Relaxed point defects in Sc12Si2Co2SnOs (Immm)

Each is one defect in a periodic cell, named by the atoms that it adds and removes. Nearby atoms may have rearranged, and its site needn't be the most stable one. Unless it was free, the lattice is the bulk crystal's, which may come from another functional.

One Sc vacancy (Co8Os4Sc47Si8Sn4, net moment 2 μB), relaxed in r2SCAN:
71
Lattice="8.5945 8.7079 0 -8.5945 0 -9.6629 -17.189 17.4157 -19.3257" pbc="T T T"
Sc -17.127 23.383 -26.745
Sc -21.666 19.007 -26.469
Sc -19.11 15.847 -24.174
Sc -19.11 18.981 -24.174
Sn -17.181 21.757 -24.174
Si -12.926 23.214 -24.161
Co -17.173 17.414 -23.104
Sc -14.488 21.767 -22.258
Sc -11.286 21.794 -22.263
Sc -12.866 19.09 -21.841
Sc -17.158 14.757 -21.607
Sc -18.791 17.414 -21.229
Sc -15.547 17.414 -21.244
Co -12.888 21.769 -20.393
Si -17.183 10.063 -19.352
Sn -12.835 17.414 -19.362
Sc -14.792 11.486 -19.317
Os -17.17 13.052 -19.319
Sc -14.8 14.682 -19.311
Sc -10.994 20.172 -19.32
Sc -10.951 23.339 -19.312
Si -8.584 24.82 -19.311
Co -12.901 13.074 -18.251
Sc -10.245 17.414 -17.435
Sc -6.968 17.414 -17.436
Sc -8.585 14.764 -17.033
Sc -8.585 20.063 -17.033
Sc -12.83 10.373 -16.794
Sc -13.072 15.821 -16.806
Sc -14.489 13.028 -16.37
Sc -11.29 13.11 -16.39
Co -8.601 17.414 -15.583
Si -12.864 5.747 -14.49
Sc -10.457 7.11 -14.467
Os -12.834 8.706 -14.484
Sc -10.457 10.301 -14.467
Si -12.864 11.665 -14.49
Sn -8.586 13.071 -14.511
Sc -6.664 15.848 -14.499
Sc -6.664 18.979 -14.499
Co -8.613 8.706 -13.622
Sc -2.692 13.033 -12.6
Sc -5.893 13.061 -12.595
Sc -4.31 10.375 -12.169
Sc -4.272 15.737 -12.179
Sc -8.586 5.991 -11.978
Sc -8.586 11.42 -11.978
Sc -7.031 8.706 -11.678
Sc -10.156 8.706 -11.641
Co -4.293 13.059 -10.73
Os -8.575 4.36 -9.656
Sc -6.197 5.926 -9.654
Si -8.589 7.349 -9.689
Sc -2.4 14.655 -9.657
Sc -6.206 2.73 -9.649
Sn -4.248 8.706 -9.643
Si 0.011 10.007 -9.649
Sc -2.356 11.488 -9.649
Co -4.307 4.337 -8.588
Co 1.24 8.706 -7.904
Sc -1.493 8.706 -7.745
Sc 0.062 11.445 -7.419
Sc -4.236 7.039 -7.131
Sc -2.696 4.302 -6.727
Sc -5.894 4.383 -6.707
Sc 1.834 7.171 -4.916
Sc 1.834 10.241 -4.916
Os 4.26 8.706 -4.792
Si 4.263 11.613 -4.836
Sc 4.284 7.037 -2.506
Sc 0.031 2.655 -2.282

One Co vacancy (Co7Os4Sc48Si8Sn4, net moment 1.8 μB), relaxed in r2SCAN:
71
Lattice="8.5945 8.7079 0 -8.5945 0 -9.6629 -17.189 17.4157 -19.3257" pbc="T T T"
Sc -17.189 23.347 -26.705
Sc -21.501 19.083 -26.457
Sc -19.101 15.846 -24.148
Sc -19.101 18.985 -24.148
Sn -17.189 21.733 -24.149
Si -12.893 23.154 -24.149
Co -17.189 17.416 -23.073
Sc -14.495 21.754 -22.251
Sc -11.288 21.785 -22.251
Sc -12.878 19.083 -21.84
Sc -17.189 14.77 -21.58
Sc -18.812 17.416 -21.199
Sc -15.566 17.416 -21.199
Co -12.892 21.77 -20.386
Si -17.189 10.003 -19.381
Sc -14.803 11.475 -19.325
Sc -14.803 14.648 -19.309
Sn -12.891 17.416 -19.318
Sc -10.981 20.183 -19.325
Os -8.595 21.769 -19.317
Sc -10.98 23.356 -19.309
Si -8.595 24.828 -19.253
Co -12.892 13.062 -18.249
Sc -10.217 17.416 -17.435
Sc -6.972 17.416 -17.435
Sc -8.595 14.77 -17.053
Sc -8.595 20.061 -17.053
Sc -12.877 10.375 -16.795
Sc -12.906 15.749 -16.795
Sc -14.495 13.047 -16.384
Sc -11.288 13.077 -16.384
Co -8.595 17.416 -15.561
Sc -10.482 7.113 -14.486
Os -12.863 8.708 -14.486
Sc -10.482 10.303 -14.486
Sn -8.595 13.099 -14.486
Si -4.296 14.447 -14.486
Sc -6.682 15.846 -14.485
Sc -6.682 18.985 -14.485
Si -4.296 20.385 -14.486
Sc -2.694 13.047 -12.588
Sc -5.901 13.077 -12.588
Sc -4.311 10.375 -12.178
Sc -4.283 15.749 -12.178
Sc -8.595 5.931 -11.929
Sc -8.595 11.485 -11.929
Sc -10.162 8.708 -11.683
Sc -7.027 8.708 -11.683
Co -4.297 13.062 -10.723
Sc -6.208 5.941 -9.662
Si -8.595 7.412 -9.718
Sn -4.298 8.708 -9.655
Os 0 13.062 -9.654
Sc -2.386 14.649 -9.662
Sc -6.209 2.767 -9.646
Si 0 10.004 -9.59
Sc -2.386 11.475 -9.646
Co -4.297 4.354 -8.586
Sc -1.564 8.708 -7.625
Sc 1.564 8.708 -7.625
Sc 0 11.485 -7.379
Sc -4.283 7.041 -7.132
Sc -2.694 4.339 -6.721
Sc -5.901 4.369 -6.721
Sc 1.888 7.113 -4.823
Co 0 8.708 -4.833
Os 4.268 8.708 -4.823
Sc 1.888 10.303 -4.823
Si 4.297 11.677 -4.823
Sc 4.283 7.041 -2.515
Sc 0 2.646 -2.254

One Os vacancy (Co8Os3Sc48Si8Sn4), relaxed in r2SCAN:
71
Lattice="8.5945 8.7079 0 -8.5945 0 -9.6629 -17.189 17.4157 -19.3257" pbc="T T T"
Sc -17.169 23.441 -26.671
Sc -21.486 19.109 -26.434
Si -21.486 14.315 -24.157
Sc -19.096 15.817 -24.157
Sc -19.096 19.014 -24.157
Co -17.246 17.416 -23.079
Sc -14.505 21.745 -22.24
Sc -11.278 21.745 -22.24
Sc -12.892 19.07 -21.879
Sc -17.209 14.733 -21.644
Sc -18.785 17.416 -21.179
Sc -15.592 17.416 -21.235
Co -12.892 21.787 -20.394
Si -17.189 10.127 -19.326
Sc -14.792 11.483 -19.324
Os -17.189 13.062 -19.326
Sc -14.792 14.641 -19.328
Si -17.189 15.996 -19.326
Sn -12.892 17.416 -19.318
Sc -10.991 20.191 -19.328
Sc -10.991 23.349 -19.324
Co -12.892 13.079 -18.258
Sc -10.191 17.416 -17.472
Sc -6.998 17.416 -17.417
Sc -8.615 14.733 -17.008
Sc -8.615 20.098 -17.008
Sc -12.892 10.363 -16.773
Sc -12.892 15.723 -16.771
Sc -14.505 13.037 -16.411
Sc -11.278 13.037 -16.411
Co -8.651 17.416 -15.573
Si -12.892 5.691 -14.494
Sc -10.5 7.15 -14.494
Os -12.892 8.708 -14.494
Sc -10.5 10.265 -14.494
Si -12.892 11.725 -14.494
Sn -8.595 13.062 -14.494
Sc -6.689 15.858 -14.494
Sc -6.689 18.973 -14.494
Co -8.538 8.708 -13.416
Sc -5.911 13.086 -12.577
Sc -2.684 13.086 -12.577
Sc -4.297 10.401 -12.217
Sc -4.297 15.761 -12.216
Sc -8.574 6.025 -11.981
Sc -8.574 11.39 -11.981
Sc -10.191 8.708 -11.572
Sc -6.998 8.708 -11.516
Co -4.297 13.044 -10.731
Si -8.595 1.419 -9.663
Sc -6.198 2.775 -9.665
Os -8.595 4.354 -9.663
Sc -6.198 5.933 -9.661
Si -8.595 7.288 -9.663
Sn -4.297 8.708 -9.671
Sc -2.397 11.483 -9.661
Sc -2.397 14.641 -9.665
Co -4.297 4.336 -8.595
Sc -1.597 8.708 -7.754
Sc 1.596 8.708 -7.809
Sc 0.02 11.39 -7.345
Sc -4.297 7.053 -7.11
Sc -5.911 4.379 -6.749
Sc -2.684 4.379 -6.749
Co 0.057 8.708 -5.91
Si -4.297 3.101 -4.831
Sn 0 4.354 -4.831
Sc 1.907 7.109 -4.831
Sc 1.907 10.307 -4.831
Sc 4.297 7.015 -2.554
Sc -0.02 2.683 -2.318

One Sn vacancy (Co8Os4Sc48Si8Sn3, net moment 1.7 μB), relaxed in r2SCAN:
71
Lattice="8.5945 8.7079 0 -8.5945 0 -9.6629 -17.189 17.4157 -19.3257" pbc="T T T"
Sc -17.189 23.446 -26.699
Sc -21.454 19.088 -26.468
Sc -19.168 15.86 -24.157
Sc -19.064 18.982 -24.157
Si -12.935 23.147 -24.157
Co -17.189 17.337 -23.087
Sc -14.532 21.77 -22.261
Sc -11.344 21.77 -22.244
Sc -12.925 19.088 -21.846
Sc -17.189 14.704 -21.691
Sc -18.791 17.402 -21.218
Sc -15.587 17.402 -21.218
Co -12.914 21.77 -20.396
Si -17.189 10.119 -19.35
Os -17.189 13.062 -19.354
Si -17.189 16.004 -19.35
Sc -14.799 11.485 -19.336
Sc -14.799 14.638 -19.336
Sn -12.892 17.416 -19.326
Sc -10.984 20.193 -19.336
Sc -10.984 23.346 -19.336
Co -12.914 13.062 -18.255
Sc -10.196 17.402 -17.434
Sc -6.993 17.402 -17.434
Sc -8.595 14.704 -16.961
Sc -8.595 20.093 -17.036
Sc -12.925 10.38 -16.805
Sc -12.925 15.743 -16.805
Sc -14.532 13.062 -16.39
Sc -11.344 13.062 -16.407
Co -8.595 17.337 -15.565
Si -12.849 5.731 -14.494
Sc -10.47 7.142 -14.494
Os -12.892 8.708 -14.494
Sc -10.573 10.264 -14.494
Sc -6.616 15.86 -14.494
Sc -6.719 18.982 -14.494
Si -4.34 20.393 -14.494
Co -8.595 8.787 -13.424
Sc -5.845 13.062 -12.581
Sc -2.657 13.062 -12.599
Sc -4.265 10.38 -12.183
Sc -4.265 15.743 -12.183
Sc -8.595 6.031 -11.952
Sc -8.595 11.419 -12.028
Sc -10.196 8.722 -11.555
Sc -6.993 8.722 -11.555
Co -4.275 13.062 -10.733
Sc -6.205 2.778 -9.653
Sc -6.205 5.93 -9.653
Sn -4.297 8.708 -9.663
Sc -2.39 11.485 -9.653
Sc -2.39 14.638 -9.653
Si 0 10.119 -9.638
Os 0 13.062 -9.635
Si 0 16.004 -9.638
Co -4.275 4.354 -8.592
Sc -1.602 8.722 -7.771
Sc 1.602 8.722 -7.771
Sc 0 11.419 -7.298
Sc -4.265 7.036 -7.142
Sc -5.845 4.354 -6.744
Sc -2.657 4.354 -6.727
Co 0 8.787 -5.902
Os -4.297 0 -4.831
Si -4.254 2.977 -4.831
Sn 0 4.354 -4.831
Sc 1.875 7.142 -4.831
Sc 1.978 10.264 -4.831
Sc 4.265 7.036 -2.521
Sc 0 2.677 -2.29

One Si vacancy (Co8Os4Sc48Si7Sn4), relaxed in r2SCAN:
71
Lattice="8.5945 8.7079 0 -8.5945 0 -9.6629 -17.189 17.4157 -19.3257" pbc="T T T"
Sc -15.58 26.055 -27.139
Sc -17.189 23.414 -26.646
Sc -21.508 19.085 -26.481
Si -21.486 14.433 -24.157
Sc -19.097 15.845 -24.153
Sc -19.069 19.006 -24.108
Sn -17.189 21.718 -24.105
Co -17.189 17.395 -22.992
Sc -14.516 21.77 -22.255
Sc -11.295 21.756 -22.259
Sc -12.913 19.085 -21.833
Sc -17.189 14.706 -21.668
Sc -18.798 17.348 -21.176
Sc -15.58 17.348 -21.176
Co -12.906 21.752 -20.395
Si -17.189 10.067 -19.326
Sc -14.811 11.48 -19.326
Os -17.189 13.078 -19.326
Sc -14.78 14.616 -19.326
Si -17.189 15.907 -19.326
Sn -12.859 17.396 -19.326
Sc -10.973 20.187 -19.326
Sc -11.003 23.324 -19.326
Co -12.877 13.044 -18.256
Sc -10.199 17.436 -17.398
Sc -6.99 17.436 -17.398
Sc -8.595 14.744 -17.025
Sc -8.595 20.103 -17.025
Sc -12.871 10.377 -16.818
Sc -12.882 15.744 -16.792
Sc -14.488 13.048 -16.392
Sc -11.267 13.062 -16.397
Co -8.595 17.43 -15.499
Si -12.892 5.725 -14.494
Sc -10.502 7.137 -14.498
Os -12.892 8.719 -14.494
Sc -10.474 10.298 -14.543
Si -12.892 11.654 -14.494
Sn -8.595 13.011 -14.546
Sc -6.687 15.845 -14.49
Sc -6.715 19.006 -14.445
Co -8.595 8.722 -13.49
Sc -5.894 13.048 -12.596
Sc -2.673 13.062 -12.592
Sc -4.276 10.377 -12.17
Sc -4.288 15.744 -12.197
Sc -8.595 6.036 -11.964
Sc -8.595 11.395 -11.963
Sc -10.199 8.728 -11.591
Sc -6.99 8.728 -11.591
Co -4.283 13.044 -10.732
Sc -6.221 2.815 -9.663
Os -8.595 4.481 -9.663
Sc -6.199 5.972 -9.663
Si -8.595 7.395 -9.663
Sn -4.33 8.688 -9.663
Sc -2.373 11.523 -9.663
Sc -2.396 14.679 -9.663
Co -4.312 4.336 -8.593
Sc -1.609 8.64 -7.813
Sc 0 11.375 -7.616
Sc -4.307 7.036 -7.129
Sc -2.701 4.34 -6.729
Sc -5.922 4.354 -6.734
Co 0 8.687 -5.997
Sc 1.88 10.298 -4.88
Os -4.297 0.011 -4.831
Si -4.297 2.946 -4.831
Sc 1.908 7.137 -4.835
Sc 4.288 7.036 -2.534
Sc 0 2.667 -2.047
